Relaxed point defects in BiGa4In12P15 (I-43m)

Each is one defect in a periodic cell, named by the atoms that it adds and removes. Nearby atoms may have rearranged, and its site needn't be the most stable one. Unless it was free, the lattice is the bulk crystal's, which may come from another functional.

One In vacancy (Bi2Ga8In23P30, net moment 1.6 μB), relaxed in r2SCAN:
63
Lattice="0 0 -11.6919 0 11.6919 0 11.6919 0 0" pbc="T T T"
P 5.857 0.013 -11.689
P 0.013 5.857 -11.689
P 2.872 2.872 -11.592
P 8.785 8.785 -11.566
P 5.666 5.666 -11.505
In 10.262 4.337 -10.262
In 4.337 10.262 -10.262
In 7.341 1.483 -10.235
In 7.199 7.199 -10.21
In 1.483 7.341 -10.235
Ga 1.604 1.604 -10.098
Ga 10.124 10.124 -10.125
P 2.904 0.122 -8.791
P 0.122 2.904 -8.791
P 5.919 3.049 -8.826
P 3.049 5.919 -8.826
P 11.583 8.803 -8.804
P 8.803 11.583 -8.804
P 8.735 5.735 -8.739
P 5.735 8.735 -8.739
Ga 7.382 4.26 -7.458
Ga 4.26 7.382 -7.458
In 10.257 1.443 -7.364
In 1.443 10.257 -7.364
In 4.458 1.588 -7.332
In 1.588 4.458 -7.332
In 10.174 7.28 -7.285
In 7.28 10.174 -7.285
P 8.725 2.961 -5.966
P 2.961 8.725 -5.966
P 5.847 0.012 -5.856
P 0.012 5.847 -5.856
Bi 5.851 5.851 -5.87
P 0.003 0.003 -5.847
P 2.969 2.969 -5.746
P 8.732 8.732 -5.722
In 7.275 1.528 -4.406
In 10.16 4.425 -4.416
In 1.528 7.275 -4.406
In 4.425 10.16 -4.416
In 1.449 1.449 -4.344
Ga 4.296 4.296 -4.291
Ga 7.397 7.397 -4.274
In 10.259 10.259 -4.329
P 8.805 0.115 -2.885
P 11.574 2.896 -2.907
P 5.732 2.967 -2.947
P 2.967 5.732 -2.947
P 8.711 5.955 -2.929
P 5.955 8.711 -2.929
P 0.115 8.805 -2.885
P 2.896 11.574 -2.907
Ga 10.129 1.585 -1.568
Ga 1.585 10.129 -1.568
In 4.325 1.446 -1.425
In 1.446 4.325 -1.425
In 7.2 4.454 -1.428
In 4.454 7.2 -1.428
In 10.253 7.36 -1.425
In 7.36 10.253 -1.425
P 8.8 2.9 -0.119
P 2.9 8.8 -0.119
Bi 0.014 0.014 -0.015
